Relaxed structures from a DFT study of a Si dangling bond (backed by three O) near the interface of SiO2 on Si0.75Ge0.25(001) strained to Si

They can include metastable forms and reference structures, such as a clean host or a free molecule. Learned potentials proposed many of the starting structures, and made any amorphous part.

A periodic cell (Ge20H5O69Si113, net moment 1 μB), relaxed in HSE06:
207
Lattice="10.8886 0 0 0 10.8886 0 0.5327 0.1803 30.2467" pbc="T T T"
O 2.827 8.19 0.181
O 8.329 2.71 0.278
Si 4.416 4.124 0.643
Si 1.67 7.094 0.615
Si 1.292 1.271 0.721
Si 3.945 9.313 0.652
Si 7.253 1.563 0.778
Si 7.468 7.377 0.789
Si 9.156 9.108 0.769
Si 9.446 3.777 0.858
Si 2.83 5.417 1.863
Si 2.826 0.027 1.987
Si 8.328 5.521 1.991
Si 0.105 8.197 1.98
Si 5.591 8.2 1.96
Si 5.684 2.768 2.061
Si 8.296 10.85 2.11
Si 0.057 2.601 2.185
Si 4.215 1.401 3.33
Si 1.512 4.066 3.322
Si 4.213 6.776 3.273
Si 7.002 4.146 3.407
Si 9.707 6.805 3.388
Si 1.475 9.545 3.358
Si 6.859 9.549 3.419
Si 9.619 1.277 3.528
Si 2.882 2.758 4.715
Si 2.878 8.168 4.663
Si 8.304 8.186 4.716
Si 8.316 2.755 4.784
Ge 0.149 5.406 4.764
Ge 5.538 5.443 4.753
Ge 0.128 10.816 4.848
Ge 5.511 10.91 4.793
Ge 1.542 6.83 6.135
Si 4.158 9.498 6.145
Ge 1.524 1.393 6.154
Ge 6.935 1.408 6.179
Si 4.194 4.075 6.162
Si 9.667 4.056 6.181
Ge 6.95 6.838 6.15
Si 9.612 9.474 6.197
Si 2.874 5.442 7.544
Si 8.309 5.426 7.521
Si 11.007 8.15 7.532
Si 5.546 8.193 7.529
Si 2.849 10.87 7.533
Si 8.295 10.883 7.548
Si 11.017 2.723 7.559
Si 5.551 2.755 7.551
Si 4.188 1.379 8.868
Si 9.639 1.369 8.914
Si 1.516 4.066 8.892
Si 6.954 4.08 8.897
Si 4.206 6.83 8.908
Si 9.654 6.788 8.879
Si 1.48 9.51 8.884
Si 6.919 9.532 8.893
Si 8.297 8.159 10.213
Si 2.885 2.736 10.264
Si 8.3 2.743 10.288
Ge 5.575 5.436 10.285
Ge 11.005 5.402 10.268
Si 2.85 8.198 10.271
Ge 5.527 10.908 10.267
Ge 10.996 10.856 10.289
Si 9.596 9.469 11.638
Ge 1.535 1.368 11.672
Ge 6.891 1.414 11.702
Si 4.219 4.065 11.685
Si 9.655 4.061 11.697
Ge 1.514 6.791 11.673
Ge 6.977 6.831 11.691
Si 4.162 9.566 11.676
Si 11.038 2.716 13.035
Si 10.934 8.106 13.002
Si 5.551 8.234 12.987
Si 8.225 10.816 12.979
Si 2.914 5.427 13.06
Si 8.333 5.428 13.086
Si 2.858 10.901 13.128
Si 5.531 2.781 13.155
Si 9.61 1.285 14.235
Si 1.419 9.432 14.31
Si 1.553 4.052 14.391
Si 4.266 6.884 14.361
Si 6.874 9.523 14.416
Si 6.972 4.134 14.489
Si 9.639 6.801 14.485
Si 4.178 1.417 14.552
Si 10.89 10.75 15.576
Si 8.371 2.647 15.673
Si 2.805 8.155 15.69
Ge 11.089 5.41 15.79
Ge 5.768 5.741 15.831
Si 8.255 8.21 15.792
Si 3.012 2.969 15.933
Ge 5.576 10.913 15.891
O 1.055 0.874 16.314
Si 10.068 3.62 16.949
Si 7.298 1.164 17.129
Si 4.2 4.598 17.065
Si 1.809 6.57 17.104
Si 3.958 9.607 17.085
Si 9.403 9.75 17.069
Si 0.795 2.011 17.436
O 2.302 2.625 17.427
Ge 6.93 7.175 17.5
O 3.02 5.601 17.629
O 8.364 10.905 17.622
H 3.026 10.533 17.782
O 5.019 3.981 18.328
H 9.623 4.003 18.3
O 6.805 2.024 18.424
O 1.09 7.21 18.414
O 9.986 8.958 18.382
Si 5.333 8.568 18.614
O 11.184 1.25 18.771
Si 6.315 3.411 19.093
O 7.541 4.479 19.147
Si 10.627 7.68 19.149
O 9.585 6.427 19.193
Si 8.008 6.027 19.383
O 5.925 9.861 19.453
O 4.756 7.544 19.767
Si 10.914 1.267 20.358
O 5.831 3.113 20.587
O 11.047 8.169 20.63
O 9.329 1.21 20.736
O 0.666 2.632 20.9
Si 5.637 10.421 20.949
O 4.642 0.798 21.008
O 7.749 6.323 20.971
O 0.697 10.805 20.963
O 3.251 2.98 21.244
Si 4.571 7.685 21.374
Si 4.709 2.352 21.455
O 1.599 4.986 21.634
Si 10.93 9.462 21.591
O 7.037 10.909 21.559
O 3.05 7.281 21.731
Si 8.59 0.267 21.838
Si 1.78 3.367 21.796
O 4.936 9.214 21.779
O 9.35 9.729 21.837
O 5.537 6.699 22.201
Si 7.025 6.121 22.411
Si 2.331 6.094 22.555
O 6.977 4.566 22.873
O 5.213 2.535 22.982
O 0.773 9.182 22.992
O 8.73 0.952 23.284
O 1.513 2.845 23.296
O 3.466 5.272 23.36
O 1.327 6.717 23.646
O 7.729 6.965 23.601
Si 6.197 3.505 23.826
H 1.955 3.253 24.044
Si 0.662 8.089 24.17
O 10.021 7.781 24.5
Si 8.086 1.215 24.732
O 7.203 2.567 24.666
O 5.323 4.35 24.894
Si 3.916 5.125 24.892
Si 8.59 7.237 24.942
O 7.183 10.818 25.169
O 1.377 8.64 25.491
O 2.737 4.224 25.554
O 4.06 6.575 25.571
O 9.319 1.46 25.746
O 8.746 5.841 25.761
O 7.947 8.381 25.9
O 5.436 8.838 25.969
Si 6.878 9.57 26.164
O 0.76 2.697 26.402
Si 4.543 7.666 26.663
Si 2.143 9.454 26.664
Si 10.154 2.248 26.872
Si 2.033 3.579 26.856
O 9.362 3.626 27.216
Si 8.979 5.205 27.231
O 3.239 8.399 27.291
O 3.125 2.641 27.581
O 5.307 4.159 27.665
O 6.915 10.195 27.664
O 1.621 4.785 27.834
O 5.397 6.84 27.774
O 1.063 9.951 27.774
O 10.188 6.038 27.945
O 5.365 1.458 28.003
O 10.338 1.194 28.095
O 7.608 5.382 28.059
Si 4.572 2.838 28.264
Si 6.028 5.457 28.339
Si 6.154 0.244 28.741
Si 0.581 5.538 28.807
Si 11.015 10.782 28.801
O 9.918 9.767 29.439
O 1.391 6.732 29.532
H 7.724 7.319 29.602
O 5.114 10.206 29.567
O 7.224 0.946 29.718
O 4.411 3.15 29.845
O 10.912 4.473 29.874
O 5.777 5.375 29.944
H 2.384 2.405 30.01
O 0.974 0.366 30.085

A periodic cell (Ge40H11O138Si226, charge +1), relaxed in HSE06:
415
Lattice="10.8886 10.8886 0 -10.8886 10.8886 0 0.5327 0.1803 30.2467" pbc="T T T"
O 2.811 8.212 0.144
O -8.061 8.19 0.172
O -2.548 2.717 0.265
O -2.551 13.588 0.268
Si 1.666 7.104 0.594
Si -6.943 9.311 0.647
Si 3.946 9.32 0.643
Si -6.471 15.007 0.643
Si 4.421 15.011 0.642
Si 1.672 17.983 0.612
Si -9.597 12.155 0.715
Si 1.313 12.184 0.741
Si -3.432 7.367 0.791
Si -1.74 9.095 0.786
Si -3.635 12.451 0.775
Si 7.266 12.459 0.776
Si -3.423 18.264 0.781
Si -1.73 19.996 0.757
Si -1.442 3.785 0.866
Si -1.445 14.668 0.852
Si 2.826 5.42 1.845
Si 2.832 16.305 1.86
Si -2.568 5.517 2.001
Si -5.302 8.199 1.962
Si 0.103 8.191 1.982
Si 5.59 8.201 1.951
Si -8.061 10.916 1.983
Si 2.835 10.918 1.992
Si -2.565 16.407 1.989
Si 0.102 19.087 1.975
Si 8.305 10.85 2.103
Si -2.594 10.851 2.112
Si -5.206 13.649 2.06
Si 5.689 13.654 2.058
Si 0.065 2.604 2.179
Si 0.056 13.501 2.189
Si 1.515 4.068 3.314
Si -6.679 6.775 3.273
Si 4.206 6.782 3.261
Si -6.676 12.288 3.327
Si 4.222 12.294 3.331
Si 1.518 14.957 3.322
Si -3.893 4.143 3.413
Si -1.184 6.801 3.391
Si -9.413 9.544 3.351
Si -4.029 9.546 3.418
Si 1.478 9.544 3.353
Si 6.862 9.552 3.408
Si -3.891 15.032 3.403
Si -1.182 17.693 3.381
Si -1.269 12.171 3.525
Si 9.623 12.171 3.521
Si -8.015 8.168 4.665
Si -2.586 8.186 4.721
Si 2.876 8.167 4.666
Si -8.008 13.647 4.715
Si 2.882 13.645 4.72
Ge -5.353 16.337 4.742
Si -2.587 19.074 4.712
Si -2.573 2.752 4.786
Ge 0.155 5.405 4.761
Ge 0.13 10.819 4.841
Ge -5.375 10.914 4.789
Ge 5.519 10.912 4.788
Si -2.577 13.643 4.786
Ge 0.151 16.297 4.759
Ge 5.538 16.337 4.753
Ge 0.131 21.709 4.84
Ge 1.541 6.827 6.137
Si -6.727 9.502 6.137
Si 4.163 9.502 6.136
Ge -3.943 17.727 6.145
Ge 1.54 17.716 6.136
Si -1.217 4.057 6.175
Ge -3.941 6.837 6.153
Si -1.272 9.478 6.192
Ge -9.367 12.281 6.153
Ge -3.957 12.295 6.181
Ge 1.523 12.279 6.155
Ge 6.935 12.295 6.181
Si -1.219 14.948 6.173
Si -6.692 14.968 6.153
Si 4.196 14.967 6.158
Si -1.273 20.366 6.187
Si -2.575 5.424 7.52
Si 2.878 5.441 7.545
Si -5.344 8.198 7.529
Si 0.118 8.152 7.531
Si 5.545 8.196 7.527
Si -8.036 10.87 7.531
Si -2.59 10.882 7.548
Si 2.853 10.867 7.532
Si 8.3 10.88 7.547
Si -5.339 13.649 7.548
Si -2.578 16.313 7.516
Si 2.875 16.33 7.546
Si 0.116 19.042 7.529
Si 0.128 2.726 7.559
Si 0.126 13.615 7.557
Si 5.551 13.647 7.55
Si 1.519 4.065 8.891
Si -1.236 6.792 8.877
Si 4.206 6.833 8.906
Si -3.968 9.532 8.892
Si 1.484 9.508 8.881
Si 6.921 9.531 8.891
Si -6.702 12.272 8.865
Si -1.252 12.261 8.912
Si 4.187 12.27 8.865
Si 9.638 12.26 8.912
Si -3.932 14.969 8.892
Si 1.518 14.953 8.89
Si 6.957 14.968 8.893
Si -1.238 17.68 8.874
Si 4.205 17.722 8.906
Si 1.483 20.398 8.879
Si -2.592 8.158 10.218
Si -2.593 19.046 10.218
Ge 0.121 5.407 10.266
Si 2.849 8.196 10.276
Ge -5.359 10.915 10.264
Ge 0.112 10.86 10.283
Ge 5.529 10.913 10.263
Si -8.005 13.623 10.269
Si -2.591 13.633 10.292
Si 2.883 13.622 10.268
Si 8.299 13.632 10.292
Ge -5.309 16.329 10.28
Ge 0.119 16.295 10.264
Ge 5.58 16.329 10.28
Si 2.848 19.087 10.275
Ge 0.112 21.748 10.284
Si -1.288 9.474 11.633
Si 9.6 9.473 11.632
Si -1.232 4.066 11.691
Ge -3.912 6.829 11.693
Ge 1.513 6.791 11.679
Si -6.725 9.571 11.669
Si 4.163 9.57 11.67
Ge -9.355 12.255 11.673
Ge -3.998 12.305 11.707
Ge 1.533 12.254 11.672
Ge 6.89 12.304 11.705
Si -6.665 14.956 11.679
Si -1.233 14.954 11.691
Si 4.223 14.956 11.677
Ge -3.913 17.717 11.693
Ge 1.512 17.679 11.676
Si 0.147 2.718 13.034
Si 0.046 8.113 13.006
Si -5.34 8.238 12.985
Si 5.548 8.237 12.986
Si -2.658 10.818 12.98
Si 8.229 10.817 12.977
Si 0.147 13.605 13.033
Si 0.045 18.999 13.004
Si -2.553 5.427 13.087
Si 2.917 5.423 13.062
Si -8.029 10.901 13.127
Si 2.859 10.9 13.127
Si -2.554 16.315 13.087
Si 2.917 16.312 13.06
Si -5.36 13.675 13.16
Si 5.528 13.675 13.157
Si -1.276 12.176 14.238
Si 9.61 12.176 14.234
Si 1.424 9.436 14.313
Si 1.423 20.324 14.309
Si 1.555 4.047 14.393
Si 4.261 6.886 14.36
Si -4.012 9.526 14.412
Si 6.875 9.525 14.41
Si 1.554 14.935 14.39
Si 4.261 17.776 14.357
Si -1.249 6.804 14.483
Si 4.174 12.308 14.549
Si -3.913 15.021 14.491
Si 6.975 15.022 14.488
Si -1.249 17.69 14.483
Si -6.715 12.309 14.552
Si 0.009 10.758 15.581
Si 10.897 10.758 15.576
Si 2.808 8.158 15.697
Si -2.514 13.533 15.681
Si 8.374 13.535 15.677
Si 2.805 19.046 15.694
Ge 0.204 5.412 15.787
Ge -5.12 5.748 15.827
Ge 5.767 5.745 15.831
Si -2.631 8.217 15.794
Si 8.258 8.216 15.79
Ge 0.204 16.297 15.787
Si 3.01 2.968 15.941
Ge -5.312 10.915 15.889
Ge 5.579 10.916 15.887
Si 3.013 13.859 15.935
O 1.063 0.893 16.299
O 1.064 11.775 16.312
Si -0.819 3.626 16.95
Si -0.817 14.511 16.954
Si 4.199 4.604 17.07
Si 1.809 6.572 17.104
Si -6.931 9.613 17.085
Si 3.962 9.615 17.087
Si -1.482 9.758 17.075
Si 9.408 9.757 17.071
Si -3.594 12.053 17.131
Si 7.297 12.054 17.129
Si 4.201 15.494 17.063
Si 1.809 17.459 17.102
Si 0.797 2.019 17.432
O 2.304 2.63 17.44
Si 0.805 12.908 17.438
O 2.311 13.521 17.435
Ge -3.96 7.184 17.495
Ge 6.931 7.183 17.494
O 3.019 5.605 17.636
O -2.524 10.91 17.63
O 8.366 10.909 17.625
O 3.021 16.494 17.63
H -7.862 10.541 17.78
H 3.031 10.541 17.785
H -1.262 4.008 18.302
O -5.875 14.875 18.336
H -1.258 14.893 18.307
O 5.019 14.873 18.326
O 1.093 7.216 18.418
O -0.901 8.97 18.394
O -4.088 12.914 18.427
O 6.804 12.914 18.425
O 1.091 18.102 18.412
O -0.903 19.852 18.384
Si -5.558 8.572 18.613
Si 5.339 8.574 18.612
O 0.288 1.245 18.759
O 0.316 12.142 18.778
O -3.347 4.483 19.146
Si -0.262 7.683 19.146
Si -4.575 14.303 19.092
Si 6.315 14.304 19.088
O -3.348 15.37 19.146
Si -0.262 18.57 19.144
O -1.303 6.433 19.197
O -1.303 17.317 19.188
Si -2.883 6.034 19.371
Si -2.881 16.921 19.369
O -4.97 9.867 19.456
O 5.928 9.866 19.46
O -6.133 7.549 19.77
O 4.765 7.55 19.772
Si 0.018 1.264 20.343
Si 0.028 12.163 20.358
O 0.16 8.169 20.637
O -5.053 14.008 20.593
O 5.831 14.011 20.586
O 0.153 19.053 20.63
O -1.559 12.09 20.724
O 9.324 12.103 20.731
O 0.664 2.629 20.885
Si 5.634 10.433 20.949
O 0.654 13.524 20.92
O -3.145 6.334 20.961
Si -5.258 10.423 20.95
O -10.2 10.804 20.953
O 0.7 10.813 20.977
O -6.245 11.694 21.023
O 4.635 11.696 21.01
O -3.147 17.223 20.958
O 3.245 13.88 21.236
O -7.635 13.873 21.253
Si -6.323 7.691 21.374
Si 4.582 7.697 21.374
Si 4.704 13.253 21.447
Si -6.175 13.249 21.459
O 1.601 4.983 21.624
Si 0.036 9.47 21.578
O -3.854 10.905 21.562
O 7.03 10.922 21.57
Si 0.034 20.35 21.581
O 3.058 7.288 21.736
O 1.585 15.88 21.651
O 3.045 18.175 21.732
Si 1.774 3.359 21.784
O -5.96 9.22 21.784
O 4.93 9.228 21.786
O -1.538 9.732 21.85
O 9.341 9.73 21.828
Si -2.303 11.159 21.83
Si 8.587 11.159 21.832
Si 1.778 14.262 21.801
O -5.354 6.71 22.209
O 5.542 6.717 22.218
Si -3.866 6.128 22.396
Si -3.853 17.023 22.401
Si 2.348 6.081 22.532
Si 2.323 16.993 22.56
O -3.908 4.576 22.869
O -3.901 15.47 22.875
O 0.76 9.178 23
O -5.675 13.445 22.99
O 5.203 13.438 22.979
O 0.762 20.08 22.987
O 1.492 2.85 23.287
O 8.737 11.839 23.283
O -2.161 11.852 23.274
O 1.534 13.731 23.305
O 3.475 5.269 23.355
O 3.462 16.171 23.361
O 1.343 6.699 23.645
O -3.141 6.973 23.582
O -3.134 17.866 23.585
O 1.325 17.62 23.656
Si -4.68 14.409 23.823
Si 6.195 14.404 23.817
H 1.952 3.242 24.031
H 1.972 14.162 24.042
Si 0.631 8.046 24.115
Si 0.671 19 24.175
O -0.855 18.698 24.541
O -0.854 7.753 24.56
Si -2.804 12.11 24.72
Si 8.088 12.114 24.722
O -3.68 13.467 24.67
O 7.2 13.461 24.655
Si 3.919 5.117 24.883
Si -2.323 7.225 24.944
O 5.328 15.25 24.89
O -5.55 15.264 24.898
Si 3.919 16.023 24.889
Si -2.289 18.133 24.935
O -3.703 10.823 25.163
O 7.179 10.827 25.166
O 1.388 8.627 25.475
O 1.405 19.571 25.474
O 2.738 4.236 25.555
O 4.031 6.586 25.568
O 2.744 15.115 25.551
O 4.059 17.468 25.577
O -1.56 12.343 25.729
O 9.312 12.358 25.747
O -2.17 5.83 25.758
O -2.146 16.734 25.751
O -2.938 8.388 25.892
O 7.914 8.37 25.892
O -5.45 8.839 25.963
O 5.414 8.867 25.987
H -8.031 10.642 26.134
Si -4.015 9.576 26.157
Si 6.887 9.586 26.164
O 0.761 2.703 26.399
O 0.783 13.565 26.396
Si 4.61 7.632 26.639
Si -6.345 7.671 26.666
Si -8.731 9.467 26.666
Si -0.724 13.143 26.842
Si -0.733 2.245 26.873
Si 2.035 3.576 26.854
Si 1.892 8.981 26.897
Si 2.048 14.465 26.852
O -1.516 3.63 27.226
Si -1.913 5.202 27.229
O -1.507 14.517 27.191
Si -1.891 16.098 27.216
O -7.642 8.413 27.287
O 3.27 8.383 27.317
O -7.757 13.53 27.569
O 3.141 13.519 27.566
O -3.963 10.197 27.658
O 6.921 10.196 27.665
O -5.567 15.036 27.658
O 5.321 15.053 27.658
O 1.628 4.791 27.831
O -5.481 6.846 27.771
O 5.426 6.82 27.759
O 1.087 9.968 27.777
O 1.628 15.657 27.837
O 1.081 20.851 27.769
O -0.682 6.051 27.904
O -0.681 16.929 27.922
O -5.523 12.339 27.998
O 5.375 12.347 27.986
O -3.269 5.389 28.072
O -0.543 12.069 28.064
O 10.346 12.079 28.091
O -3.258 16.255 28.056
Si -6.312 13.718 28.261
Si 4.587 13.731 28.256
Si -4.832 16.316 28.343
Si 6.034 16.352 28.341
Si -4.73 11.128 28.739
Si 6.16 11.141 28.741
Si 0.582 5.549 28.798
Si 0.096 10.822 28.848
Si 11.022 10.773 28.797
Si 0.589 16.425 28.802
O -0.944 9.748 29.436
O 9.922 9.756 29.423
O 1.403 6.792 29.453
O 5.105 10.21 29.545
O 1.401 17.616 29.525
H -3.161 7.32 29.599
O -5.768 10.199 29.56
H -3.171 18.202 29.594
O -3.655 11.835 29.706
O 7.226 11.843 29.715
O -6.48 14.041 29.836
O 4.422 14.039 29.834
O 0.023 4.526 29.89
O 0.01 15.363 29.858
O -5.101 16.254 29.939
O 5.78 16.266 29.943
H 2.377 2.391 29.99
H 2.401 13.311 30.022
O -9.923 11.247 30.09
O 1.007 11.277 30.067
